Relaxed surfaces of Al2Ga4O9 (C2/m)

Miller indices refer to the conventional cell with roughly a = 36.3 Å, b = 3.0 Å, c = 5.7 Å, beta = 103.9°. A slab's termination, or an adsorbate's site, needn't be the most stable one. Unless it was free, the lattice is the bulk crystal's, which may come from another functional.

A (100) slab (4 Al, 8 Ga and 18 O atoms), relaxed in r2SCAN:
30
Lattice="2.9945 0 0 0 5.7401 0 0 0 29.7703" pbc="T T F"
O 0 3.061 7.03
O 0 5.565 7.005
Ga 1.497 4.316 7.281
Ga 0 1.436 7.925
O 1.497 1.421 9.009
O 1.497 4.346 9.179
Ga 0 4.31 10.22
Ga 1.497 1.504 10.97
O 0 2.715 11.087
O 0 0.136 11.199
O 1.497 1.318 12.983
O 1.497 4.512 13.079
Al 0 5.692 13.137
Al 1.497 2.911 13.842
O 0 2.869 14.783
O 0 0.071 14.987
Al 1.497 0.029 15.929
Al 0 2.988 16.633
O 1.497 4.168 16.691
O 1.497 1.622 16.787
O 0 2.804 18.571
O 0 0.225 18.683
Ga 1.497 1.436 18.8
Ga 0 4.37 19.55
O 1.497 4.334 20.591
O 1.497 1.519 20.761
Ga 0 1.504 21.845
Ga 1.497 4.364 22.49
O 0 5.619 22.741
O 0 3.116 22.765
